Relaxed structures from a DFT study of an O vacancy in a stack of amorphous HfO2 between TiN(001) electrodes

They can include metastable forms and reference structures, such as a clean host or a free molecule. Learned potentials proposed many of the starting structures, and made any amorphous part.

A periodic cell (Hf53N65O105Ti65), relaxed in r2SCAN:
288
Lattice="10.79 0 0 0 10.79 0 -0.3902 -0.1193 27.2244" pbc="T T T"
N 4.481 1.148 0.045
Ti 4.069 3.209 0.004
Ti 5.694 5.723 0.034
N 7.776 6.136 0.046
N 1.145 6.935 0.032
N 0.323 0.304 0.056
Ti 2.404 0.702 0.057
Ti 6.539 1.654 0.068
N 8.63 1.973 0.073
Ti 10.684 2.301 0.097
Ti 8.18 4.048 0.075
Ti 1.614 4.931 0.062
Ti 9.845 6.549 0.082
Ti 3.236 7.334 0.061
Ti 7.326 8.13 0.066
Ti 0.742 9.024 0.101
Ti 4.883 9.874 0.075
Ti 9.076 10.764 0.122
N 2.399 0.726 2.139
Ti 4.474 1.141 2.128
N 6.542 1.564 2.141
N 10.699 2.383 2.134
Ti 1.996 2.788 2.092
N 4.056 3.22 2.092
Ti 6.124 3.626 2.089
N 8.2 4.049 2.138
Ti 10.287 4.467 2.088
N 1.571 4.869 2.114
Ti 3.625 5.295 2.084
N 5.707 5.707 2.097
Ti 7.778 6.13 2.14
N 9.859 6.536 2.145
Ti 1.148 6.939 2.149
N 3.226 7.364 2.115
Ti 5.312 7.786 2.13
N 7.37 8.202 2.125
Ti 9.444 8.604 2.075
Ti 2.812 9.445 2.051
N 4.879 9.86 2.141
Ti 6.943 10.291 2.06
Ti 0.324 0.318 2.161
Ti 8.62 1.973 2.158
N 0.737 9.025 2.16
N 9.036 10.694 2.158
Ti 10.691 2.383 4.232
N 1.977 2.799 4.228
Ti 4.047 3.223 4.203
N 6.123 3.63 4.215
Ti 8.201 4.042 4.234
N 10.279 4.461 4.228
Ti 1.574 4.871 4.21
N 3.634 5.288 4.228
Ti 5.697 5.707 4.218
N 7.79 6.122 4.24
N 1.148 6.951 4.233
Ti 3.22 7.378 4.224
N 5.303 7.783 4.217
N 2.811 9.446 4.24
Ti 4.885 9.853 4.246
N 6.957 10.271 4.246
N 0.318 0.312 4.276
Ti 2.396 0.715 4.263
N 4.464 1.145 4.254
Ti 6.545 1.54 4.263
N 8.618 1.967 4.257
Ti 9.865 6.541 4.265
Ti 7.382 8.215 4.25
N 9.45 8.612 4.252
Ti 0.732 9.038 4.252
Ti 9.031 10.679 4.289
N 4.043 3.212 6.332
Ti 6.12 3.615 6.331
N 8.201 4.033 6.338
Ti 10.291 4.458 6.348
N 5.714 5.701 6.304
Ti 1.126 6.953 6.312
N 3.225 7.367 6.311
Ti 5.326 7.79 6.303
N 7.389 8.193 6.345
Ti 0.312 0.327 6.393
N 2.379 0.746 6.368
Ti 4.451 1.168 6.403
N 6.541 1.547 6.355
Ti 8.608 1.973 6.365
N 10.683 2.386 6.39
Ti 1.958 2.797 6.361
N 1.559 4.875 6.367
Ti 3.644 5.258 6.387
Ti 7.794 6.106 6.354
N 9.868 6.527 6.359
Ti 9.466 8.6 6.41
N 0.73 9.034 6.358
Ti 2.8 9.466 6.426
N 4.884 9.863 6.353
Ti 6.958 10.26 6.416
N 9.031 10.683 6.4
Ti 3.233 7.343 8.277
Ti 2.322 0.784 8.426
Ti 6.555 1.54 8.405
Ti 4.04 3.292 8.409
N 6.117 3.619 8.392
Ti 8.194 3.963 8.391
Ti 5.705 5.726 8.359
Ti 9.957 6.488 8.419
N 1.163 6.965 8.425
N 5.306 7.781 8.411
Ti 7.372 8.205 8.395
Ti 0.723 8.99 8.405
Ti 4.933 9.787 8.4
N 8.58 1.948 8.535
Ti 10.659 2.449 8.522
N 1.951 2.822 8.472
N 10.277 4.455 8.453
Ti 1.519 4.877 8.488
N 3.627 5.331 8.53
N 7.804 6.091 8.484
N 2.825 9.423 8.54
Ti 9.028 10.704 8.47
N 0.314 0.334 8.611
N 4.439 1.167 8.551
N 9.494 8.594 8.611
N 6.958 10.224 8.638
O 5.725 5.748 10.434
O 8.164 4.01 10.484
O 7.619 8.114 10.487
O 0.754 9.212 10.548
O 6.525 1.308 10.59
O 10.357 2.285 10.57
O 1.657 5.192 10.614
Hf 7.679 5.944 10.605
O 9.826 6.449 10.62
Hf 2.843 9.242 10.635
O 2.435 0.559 10.688
Hf 4.435 1.414 10.677
O 4.038 3.346 10.677
Hf 3.757 5.346 10.689
O 4.796 10.047 10.652
O 9.002 10.664 10.731
Hf 9.709 8.47 11.098
Hf 0.31 0.572 11.172
O 3.437 7.385 11.168
Hf 6.8 9.894 11.166
Hf 8.3 2.2 11.276
Hf 0.511 5.583 12.171
O 5.715 8.475 12.525
O 8.354 9.015 12.607
O 7.636 6.077 12.688
O 1.224 1.423 12.812
O 4.169 1.595 12.786
O 7.183 3.015 12.806
O 4.21 5.399 12.814
O 10.515 7.431 12.753
O 2.599 9.243 12.838
O 7.015 0.293 12.915
O -0.108 9.962 12.853
O 9.515 1.621 12.951
O 1.823 3.984 13.098
O 9.955 4.346 13.05
Hf 3.996 7.476 13.24
O 1.881 6.605 13.521
Hf 3.737 3.58 13.602
Hf 2.728 0.424 13.675
Hf 7.197 7.769 13.729
Hf 8.944 10.645 13.803
Hf 7.798 4.454 13.889
Hf 0.309 2.854 14.001
Hf 0.884 8.464 14.07
Hf 6.041 0.735 14.637
O 5.506 7.143 14.661
O 4.384 10.326 14.671
O 2.474 2.131 14.903
O 7.357 9.377 14.949
O 5.046 2.393 15.056
O 6.305 4.684 15.174
O 2.999 7.913 15.171
O 1.696 10.191 15.152
O 7.917 1.069 15.446
O 3.45 4.524 15.426
O 8.215 6.531 15.363
O 9.815 9.654 15.399
O 8.918 3.821 15.476
O 0.589 4.646 15.452
O -0.19 1.604 15.599
Hf 2.077 6.006 15.58
O 0.326 7.199 15.756
Hf 6.261 6.239 16.348
Hf 9.782 5.53 16.374
Hf 3.904 9.413 16.436
Hf 3.642 2.682 16.539
Hf 0.393 10.649 16.627
O 6.013 10.563 16.628
Hf 8.999 2.32 16.832
Hf 8.015 9.724 16.836
O 4.882 7.79 17.095
O 3.641 0.757 17.275
O 9.377 0.448 17.534
O 2.039 9.331 17.636
O 10.29 3.594 17.722
O 2.142 6.404 17.652
O 5.31 2.634 17.808
O 7.746 5.249 17.762
O 4.98 5.322 17.804
O 7.338 7.926 17.809
O 1.188 1.124 17.999
O 2.507 3.593 17.987
O 10.157 9.087 17.967
O 10.135 6.41 18.231
Hf 5.777 0.736 18.442
Hf 0.862 7.788 18.493
O 7.708 2.462 18.605
O 4.491 9.77 18.558
Hf 6.354 4.087 18.779
O 7.476 10.517 18.792
Hf 2.67 0.031 19.013
Hf 3.258 5.256 18.978
Hf 0.817 2.866 19.112
Hf 5.423 7.992 19.073
Hf 8.414 6.739 19.29
Hf 9.545 10.369 19.564
O 10.07 1.512 19.825
O 6.489 6.352 19.921
O 3.846 7.038 19.977
O 0.757 9.996 20.03
O 4.83 1.073 20.234
O 4.606 4.203 20.206
O 8.658 8.546 20.152
O 2.118 1.605 20.346
O 10.297 3.868 20.45
O 1.971 4.359 20.368
O 1.169 7.101 20.355
Hf 8.701 2.751 20.649
O 7.181 4.043 20.615
O 5.998 9.18 20.619
O 3.109 9.681 20.74
O 9.258 6.199 21.095
Hf 0.412 5.404 21.469
Hf 3.458 2.846 21.568
Hf 5.791 5.294 21.747
O 9.051 10.634 21.693
Hf 1.548 -0.03 21.812
Hf 2.816 7.633 21.808
Hf 4.787 10.422 21.776
Hf 7.68 9.071 21.876
O 3.352 0.936 22.502
O 8.474 2.367 22.547
O 6.681 7.202 22.524
O 5.008 3.497 22.704
O 4.159 6.148 22.682
O 1.699 6.229 22.788
O 4.316 8.652 22.759
O 1.741 9.119 22.892
O 6.477 10.386 22.919
O 0.539 1.177 22.993
O 2.229 3.533 22.962
O 10.076 4.835 23.072
Hf 8.532 6.2 23.063
O 9.042 8.189 23.066
O 7.05 4.838 23.204
Hf 9.441 1.06 23.556
Hf 2.957 5.241 24.337
Hf 5.152 7.551 24.326
Hf 5.949 3.601 24.702
Hf 1.727 2.404 24.754
O 8.577 10.522 24.865
O 6.121 1.601 25.044
O 10.339 2.319 25.005
O 5.089 5.568 25.018
O 9.234 6.391 25.042
O 3.072 7.268 24.963
Hf 2.322 9.288 25.008
O 2.13 0.511 25.14
O 3.61 3.318 25.099
Hf 9.847 4.348 25.117
O 1.185 4.591 25.146
O 6.947 8.268 25.058
Hf 9.214 8.484 25.117
O 4.549 9.538 25.109
Hf 6.41 10.437 25.077
O 0.344 8.922 25.197
O 7.896 3.812 25.262
N 1.602 2.637 27.039
N 5.733 3.557 27.046
N 2.432 9.296 27.141
N 9.905 4.331 27.21
N 3.237 5.183 27.166
N 4.919 7.656 27.181
N 9.034 8.52 27.212
N 6.574 10.2 27.172

A periodic cell (Hf53N65O105Ti65), relaxed in r2SCAN:
288
Lattice="10.79 0 0 0 10.79 0 -0.3902 -0.1193 27.2244" pbc="T T T"
Ti 2.396 0.711 0.045
Ti 5.694 5.713 0.026
N 1.143 6.933 0.033
Ti 3.237 7.336 0.05
N 0.318 0.307 0.06
N 4.474 1.154 0.052
Ti 6.532 1.669 0.068
N 8.621 1.985 0.063
Ti 10.686 2.305 0.087
Ti 8.155 4.063 0.057
Ti 1.613 4.919 0.054
N 7.769 6.144 0.051
Ti 9.845 6.55 0.083
Ti 7.316 8.134 0.065
Ti 0.746 9.033 0.101
Ti 4.867 9.876 0.076
Ti 9.068 10.766 0.111
N 2.394 0.731 2.133
Ti 4.47 1.146 2.127
N 6.537 1.573 2.137
Ti 8.616 1.984 2.15
N 10.696 2.389 2.126
Ti 1.994 2.796 2.097
N 4.05 3.226 2.089
Ti 6.115 3.632 2.093
N 8.194 4.058 2.126
Ti 10.285 4.473 2.088
N 1.567 4.873 2.111
Ti 3.619 5.302 2.085
N 5.703 5.713 2.093
Ti 7.777 6.135 2.142
N 9.857 6.542 2.142
Ti 1.147 6.94 2.143
N 3.224 7.367 2.114
Ti 5.307 7.791 2.131
N 7.365 8.209 2.123
Ti 9.438 8.609 2.082
Ti 2.812 9.445 2.058
N 4.876 9.865 2.14
Ti 6.939 10.302 2.072
Ti 0.318 0.326 2.161
N 0.734 9.03 2.155
N 9.032 10.702 2.15
N 4.462 1.152 4.25
N 8.615 1.977 4.25
Ti 10.689 2.391 4.222
N 1.975 2.807 4.226
Ti 4.045 3.231 4.214
N 6.12 3.64 4.215
Ti 8.198 4.051 4.229
N 10.277 4.468 4.225
Ti 1.573 4.879 4.209
N 3.632 5.296 4.224
Ti 5.695 5.715 4.221
N 7.788 6.13 4.237
N 1.147 6.958 4.231
Ti 3.217 7.385 4.226
N 5.299 7.791 4.218
Ti 7.38 8.221 4.242
N 9.447 8.621 4.247
Ti 0.731 9.044 4.245
N 2.808 9.452 4.241
Ti 4.879 9.86 4.245
N 6.955 10.28 4.24
N 0.316 0.32 4.269
Ti 2.393 0.723 4.264
Ti 6.542 1.552 4.255
Ti 9.865 6.548 4.256
Ti 9.029 10.689 4.274
N 4.042 3.222 6.331
Ti 6.122 3.627 6.325
N 8.202 4.045 6.334
Ti 10.292 4.469 6.34
N 5.713 5.713 6.305
Ti 7.796 6.118 6.346
Ti 1.127 6.963 6.314
N 3.224 7.377 6.317
Ti 5.322 7.801 6.304
N 7.388 8.205 6.345
Ti 0.311 0.335 6.378
N 2.378 0.753 6.367
Ti 4.45 1.175 6.394
N 6.54 1.557 6.352
Ti 8.608 1.984 6.355
N 10.681 2.395 6.383
Ti 1.954 2.805 6.352
N 1.559 4.885 6.368
Ti 3.642 5.273 6.378
N 9.868 6.538 6.357
Ti 9.467 8.612 6.393
N 0.73 9.043 6.355
Ti 2.798 9.472 6.42
N 4.882 9.872 6.354
Ti 6.958 10.271 6.393
N 9.03 10.693 6.392
Ti 3.229 7.351 8.29
Ti 2.321 0.788 8.428
Ti 6.552 1.543 8.406
Ti 4.046 3.3 8.402
N 6.121 3.63 8.379
Ti 8.194 3.979 8.391
N 10.282 4.466 8.438
Ti 5.711 5.742 8.36
Ti 9.955 6.508 8.427
N 1.161 6.976 8.422
N 5.308 7.797 8.407
Ti 7.383 8.231 8.402
Ti 0.716 9.008 8.406
Ti 4.933 9.803 8.401
N 4.438 1.18 8.549
N 8.577 1.961 8.524
Ti 10.665 2.452 8.532
N 1.949 2.83 8.46
Ti 1.519 4.884 8.502
N 3.635 5.339 8.53
N 7.805 6.109 8.478
N 2.824 9.426 8.547
Ti 9.023 10.708 8.472
N 0.311 0.34 8.562
N 9.488 8.609 8.565
N 6.955 10.244 8.581
O 8.183 4.04 10.444
O 5.734 5.759 10.415
O 10.379 2.294 10.521
O 7.632 8.141 10.486
O 0.747 9.237 10.536
O 2.424 0.584 10.635
O 6.524 1.299 10.587
O 4.065 3.352 10.6
O 1.674 5.186 10.587
Hf 7.694 5.971 10.622
O 9.83 6.488 10.597
O 4.79 10.053 10.644
Hf 4.429 1.42 10.705
Hf 3.771 5.35 10.719
Hf 2.833 9.261 10.669
O 9 10.65 10.703
O 3.423 7.392 11.141
Hf 0.299 0.59 11.229
Hf 8.309 2.216 11.245
Hf 9.716 8.496 11.165
Hf 6.778 9.885 11.259
Hf 0.547 5.584 12.18
O 5.708 8.478 12.535
O 8.337 9.021 12.643
O 7.227 3.05 12.745
O 7.632 6.112 12.675
O 1.264 1.395 12.819
O 4.126 1.631 12.761
O 9.564 1.574 12.829
O 4.218 5.408 12.809
O 10.507 7.415 12.773
O 2.62 9.271 12.836
O -0.111 9.933 12.833
O 6.976 0.276 12.957
O 9.996 4.338 12.98
O 1.863 3.998 13.084
Hf 3.982 7.488 13.272
O 1.88 6.605 13.534
Hf 3.771 3.591 13.676
Hf 2.762 0.436 13.753
Hf 7.197 7.774 13.797
Hf 8.959 10.67 13.83
Hf 7.802 4.478 13.874
Hf 0.355 2.872 14
Hf 0.85 8.456 14.131
O 5.484 7.163 14.68
O 4.405 10.293 14.725
Hf 6.09 0.701 14.771
O 2.462 2.18 14.879
O 7.353 9.403 15.002
O 5.027 2.354 15.068
O 6.3 4.693 15.13
O 8.015 1.163 15.248
O 2.959 7.895 15.18
O 1.729 10.148 15.191
O 8.215 6.558 15.314
O 9.005 3.841 15.369
O 9.872 9.584 15.361
O -0.114 1.51 15.477
O 3.465 4.52 15.481
O 0.6 4.633 15.458
Hf 2.069 5.98 15.628
O 0.313 7.177 15.791
Hf 9.749 5.544 16.393
Hf 6.229 6.219 16.396
Hf 3.792 9.398 16.468
Hf 3.623 2.598 16.588
Hf 0.381 10.648 16.648
Hf 8.98 2.331 16.717
O 6.146 10.673 16.737
Hf 8.036 9.619 16.915
O 3.387 0.671 17.137
O 4.798 7.73 17.134
O 9.314 0.461 17.46
O 7.794 5.31 17.61
O 10.227 3.59 17.718
O 2.129 6.353 17.694
O 1.992 9.294 17.703
O 5.115 5.162 17.827
O 7.275 7.856 17.824
O 5.218 2.452 17.853
O 2.494 3.531 18.017
O 10.134 9.105 17.985
O 1.06 1.092 18.106
O 10.104 6.404 18.27
Hf 6.643 3.747 18.492
Hf 0.826 7.748 18.531
O 4.464 9.804 18.526
Hf 5.897 0.705 18.671
O 7.556 10.368 18.834
Hf 3.364 5.192 18.944
Hf 2.661 0.082 19.062
Hf 0.727 2.875 19.139
Hf 5.416 8.056 19.068
Hf 8.351 6.505 19.393
Hf 9.518 10.364 19.598
O 9.819 1.568 19.834
O 6.944 2.109 19.838
O 3.842 7.014 19.962
O 7.718 4.518 20.102
O 6.442 6.63 20.13
O 0.711 10.02 20.094
O 4.448 1.017 20.188
O 8.656 8.471 20.195
O 4.609 4.201 20.303
O 1.96 1.617 20.432
O 2.022 4.364 20.361
O 1.167 7.104 20.403
O 10.364 3.804 20.567
O 5.953 9.347 20.606
Hf 8.581 2.803 20.821
O 3.051 9.64 20.775
O 9.377 6.243 21.193
Hf 3.42 2.85 21.5
Hf 0.456 5.357 21.505
Hf 5.712 5.358 21.649
Hf 1.493 -0.029 21.841
Hf 2.789 7.632 21.774
Hf 7.649 9.048 21.847
Hf 4.706 10.434 21.824
O 9.057 10.601 21.791
O 3.284 0.942 22.564
O 8.394 2.355 22.728
O 4.975 3.46 22.716
O 4.168 6.159 22.679
O 6.645 7.247 22.674
O 1.718 6.235 22.835
O 4.272 8.663 22.784
O 2.201 3.556 22.948
O 7.088 4.765 22.937
O 1.706 9.107 22.928
O 0.527 1.206 23.049
O 6.436 10.377 22.955
O 10.076 4.799 23.116
Hf 8.539 6.184 23.054
O 8.995 8.192 23.101
Hf 9.416 0.998 23.578
Hf 2.949 5.237 24.32
Hf 5.179 7.549 24.305
Hf 5.924 3.585 24.593
Hf 1.71 2.385 24.669
O 8.562 10.52 24.948
O 5.131 5.55 24.99
O 3.082 7.256 24.992
Hf 2.323 9.276 24.972
O 6.112 1.613 25.075
O 10.337 2.306 25.052
O 3.6 3.306 25.096
Hf 9.838 4.321 25.106
O 9.244 6.388 25.052
O 6.941 8.285 25.128
Hf 9.206 8.471 25.113
O 4.541 9.543 25.127
Hf 6.393 10.445 25.069
O 2.119 0.506 25.166
O 7.848 3.905 25.221
O 1.185 4.562 25.156
O 0.337 8.93 25.219
N 1.598 2.638 27.067
N 5.722 3.558 27.065
N 2.427 9.297 27.136
Ti 3.671 3.092 27.208
N 9.894 4.337 27.209
N 3.236 5.183 27.169
N 4.915 7.656 27.199
N 9.033 8.521 27.219
N 6.561 10.211 27.182

A periodic cell (Hf53N65O105Ti65), relaxed in r2SCAN:
288
Lattice="10.79 0 0 0 10.79 0 -0.3902 -0.1193 27.2244" pbc="T T T"
Ti 4 3.167 0.002
N 7.727 6.103 0.046
N 1.082 6.909 0.031
N 0.262 0.282 0.065
Ti 2.335 0.703 0.074
N 4.421 1.135 0.054
Ti 6.483 1.641 0.075
N 8.578 1.947 0.077
Ti 10.637 2.274 0.104
Ti 8.123 4.022 0.077
Ti 1.542 4.875 0.071
Ti 5.654 5.66 0.056
Ti 9.803 6.512 0.09
Ti 3.126 7.321 0.067
Ti 7.305 8.106 0.077
Ti 0.668 9.005 0.104
Ti 4.82 9.902 0.081
Ti 9.02 10.736 0.116
N 2.347 0.705 2.145
Ti 4.422 1.119 2.138
N 6.491 1.543 2.14
N 10.647 2.359 2.138
Ti 1.939 2.771 2.106
N 4.003 3.2 2.096
Ti 6.076 3.609 2.091
N 8.149 4.026 2.14
Ti 10.233 4.437 2.091
N 1.517 4.848 2.119
Ti 3.572 5.28 2.079
N 5.655 5.687 2.108
Ti 7.723 6.11 2.142
N 9.809 6.514 2.144
N 3.173 7.343 2.12
Ti 5.257 7.766 2.099
N 7.32 8.179 2.124
Ti 9.387 8.584 2.071
Ti 2.767 9.42 2.064
N 4.829 9.841 2.144
Ti 6.892 10.265 2.061
Ti 0.272 0.297 2.17
Ti 8.573 1.945 2.161
Ti 1.102 6.917 2.151
N 0.685 9.003 2.163
N 8.983 10.668 2.157
Ti 10.649 2.364 4.234
N 1.931 2.781 4.227
Ti 4.006 3.203 4.22
N 6.082 3.61 4.213
Ti 8.154 4.023 4.238
N 10.236 4.44 4.227
Ti 1.532 4.855 4.211
N 3.59 5.272 4.219
Ti 5.654 5.686 4.207
N 7.747 6.101 4.236
N 1.105 6.93 4.237
Ti 3.177 7.356 4.22
N 5.258 7.766 4.208
Ti 7.338 8.195 4.248
N 2.767 9.424 4.248
Ti 4.841 9.837 4.239
N 6.913 10.252 4.246
N 0.274 0.293 4.276
Ti 2.351 0.695 4.259
N 4.42 1.123 4.255
Ti 6.5 1.519 4.257
N 8.575 1.947 4.255
Ti 9.823 6.525 4.262
N 9.407 8.592 4.253
Ti 0.687 9.015 4.257
Ti 8.986 10.654 4.291
Ti 1.91 2.778 6.344
N 4.007 3.198 6.312
Ti 6.097 3.598 6.317
N 8.169 4.018 6.331
Ti 10.252 4.445 6.343
N 5.675 5.687 6.301
Ti 7.752 6.095 6.347
Ti 1.096 6.935 6.318
N 3.188 7.356 6.323
Ti 5.284 7.775 6.317
N 7.351 8.177 6.338
N 4.85 9.834 6.35
Ti 0.28 0.306 6.386
N 2.345 0.72 6.368
Ti 4.423 1.12 6.39
N 6.507 1.528 6.352
Ti 8.576 1.95 6.359
N 10.643 2.368 6.382
N 1.524 4.86 6.364
Ti 3.602 5.28 6.368
N 9.832 6.513 6.356
Ti 9.431 8.584 6.414
N 0.695 9.014 6.362
Ti 2.768 9.437 6.432
Ti 6.921 10.24 6.416
N 8.996 10.662 6.4
Ti 4.008 3.244 8.278
Ti 3.207 7.307 8.316
Ti 2.296 0.781 8.43
Ti 6.513 1.538 8.409
N 6.077 3.599 8.392
Ti 8.155 3.949 8.381
N 10.252 4.44 8.438
Ti 5.663 5.689 8.357
Ti 9.93 6.474 8.416
N 1.136 6.945 8.429
N 5.273 7.763 8.411
Ti 7.336 8.181 8.386
Ti 0.708 8.982 8.408
Ti 4.892 9.801 8.41
N 8.549 1.937 8.531
Ti 10.643 2.435 8.517
N 1.929 2.807 8.476
Ti 1.501 4.855 8.495
N 7.767 6.075 8.471
Ti 9.003 10.691 8.467
N 0.289 0.318 8.578
N 4.404 1.179 8.579
N 3.609 5.266 8.561
N 9.471 8.582 8.611
N 2.803 9.401 8.559
N 6.927 10.212 8.65
O 5.694 5.688 10.419
O 6.486 1.349 10.546
O 10.37 2.284 10.523
O 8.158 4.012 10.46
O 7.584 8.099 10.461
O 0.748 9.225 10.546
O 2.417 0.581 10.627
O 1.651 5.164 10.584
Hf 7.651 5.939 10.594
O 9.795 6.441 10.589
O 4.775 10.063 10.639
Hf 4.41 1.414 10.736
Hf 2.831 9.256 10.672
O 8.989 10.655 10.709
Hf 3.742 5.318 10.763
O 3.396 7.359 11.108
Hf 9.688 8.472 11.059
Hf 6.788 9.899 11.111
Hf 0.325 0.591 11.21
Hf 8.294 2.197 11.247
O 3.985 3.327 11.328
Hf 0.498 5.598 12.141
O 5.67 8.464 12.516
O 8.339 8.991 12.569
O 7.564 6.121 12.652
O 10.49 7.434 12.706
O 7.064 0.345 12.778
O 1.345 1.38 12.819
O 9.643 1.611 12.824
O 7.234 3.039 12.783
O 4.238 5.478 12.838
O -0.094 9.949 12.827
O 4.343 1.23 12.869
O 2.64 9.238 12.885
O 9.977 4.357 13.019
O 1.808 4.048 13.051
Hf 3.986 7.457 13.257
Hf 3.75 3.522 13.49
O 1.853 6.605 13.507
Hf 7.165 7.813 13.736
Hf 8.939 10.679 13.681
Hf 2.777 0.447 13.906
Hf 0.418 2.885 13.927
Hf 7.785 4.518 13.863
Hf 0.874 8.441 14.017
Hf 6.042 0.778 14.54
O 2.547 2.25 14.838
O 5.489 7.321 14.804
O 7.261 9.558 14.805
O 5.081 2.494 14.929
O 4.378 10.361 15.037
O 8.039 1.234 15.108
O 6.305 4.79 15.153
O 8.224 6.585 15.235
O 2.98 7.815 15.185
O 1.653 10.104 15.217
O 3.492 4.663 15.289
O 8.94 3.968 15.428
O 9.759 9.781 15.369
O 0.541 4.666 15.535
O -0.084 1.641 15.56
Hf 2.027 5.964 15.64
O 0.281 7.246 15.682
Hf 9.72 5.704 16.36
Hf 6.314 6.3 16.419
Hf 9.124 2.33 16.523
Hf 3.836 9.07 16.495
O 6.347 0.256 16.608
Hf 4.186 3.216 16.628
Hf 8.037 9.879 16.653
Hf 0.403 10.626 16.685
O 7.424 8.064 17.297
O 6.093 2.802 17.444
O 4.897 7.622 17.363
O 9.291 0.583 17.562
O 4.913 5.014 17.647
O 3.97 1.437 17.685
O 7.919 5.264 17.66
O 2.218 6.561 17.683
O 2.159 9.397 17.73
O 10.201 3.436 17.804
O 2.535 3.775 17.938
O 10.252 9.207 17.93
O 1.305 1.077 17.989
O 10.19 6.525 18.284
O 4.689 9.911 18.349
Hf 5.948 0.999 18.47
Hf 0.911 7.889 18.687
Hf 6.52 4.208 18.843
O 7.39 10.274 18.756
Hf 6.125 8.44 18.882
Hf 2.981 0.231 18.968
Hf 0.942 2.872 18.989
Hf 3.309 5.436 19.078
O 6.5 6.458 19.337
O 7.324 2.296 19.487
Hf 9.47 10.347 19.548
Hf 8.589 6.435 19.574
O 10.084 1.427 19.941
O 8.438 8.415 20.01
O 4.893 4.162 20.156
O 0.546 9.602 20.158
O 4.716 1.085 20.252
O 2.068 1.536 20.342
O 1.575 6.843 20.303
O -0.238 3.825 20.412
O 2.271 4.238 20.415
O 7.822 4.634 20.468
O 4.171 6.696 20.472
Hf 8.831 2.803 20.745
O 5.934 9.26 20.704
O 3.113 9.681 20.693
O 9.795 6.324 21.196
Hf 3.487 2.784 21.53
Hf 0.694 5.162 21.631
Hf 5.646 5.469 21.708
O 9.035 10.509 21.673
Hf 1.46 10.658 21.689
O 7.043 7.01 21.846
Hf 2.968 7.585 21.906
Hf 7.636 9.03 21.873
Hf 4.738 10.423 21.863
O 3.297 0.957 22.535
O 8.423 2.296 22.581
O 4.937 3.578 22.69
O 2.093 3.529 22.878
Hf 8.605 6.119 22.934
O 1.822 6.226 22.914
O 4.391 8.671 22.898
O 1.785 9.131 22.901
O 6.488 10.411 22.942
O 0.513 1.069 22.975
O 10.043 4.63 23.035
O 4.291 6.241 23.006
O 8.969 8.138 23.091
O 6.94 4.967 23.226
Hf 9.41 0.963 23.548
Hf 2.923 5.22 24.506
Hf 1.65 2.366 24.629
Hf 5.907 3.627 24.661
Hf 4.975 7.567 24.736
O 8.532 10.486 24.899
O 6.054 1.609 25.043
O 10.294 2.252 24.979
O 9.22 6.322 24.976
O 6.883 8.251 24.982
Hf 2.208 9.321 25.002
O 3.528 3.263 25.072
Hf 9.775 4.285 25.11
O 1.114 4.509 25.146
O 2.913 7.272 25.104
Hf 9.13 8.413 25.113
Hf 6.362 10.457 25.06
O 2.05 0.518 25.18
O 7.833 3.774 25.247
O 5.039 5.504 25.183
O 0.254 8.922 25.19
O 4.452 9.62 25.183
N 1.536 2.618 27.074
N 5.675 3.521 27.07
N 3.159 5.159 27.133
N 4.876 7.634 27.069
N 9.842 4.295 27.207
N 8.98 8.486 27.216
N 2.362 9.291 27.154
N 6.519 10.18 27.161
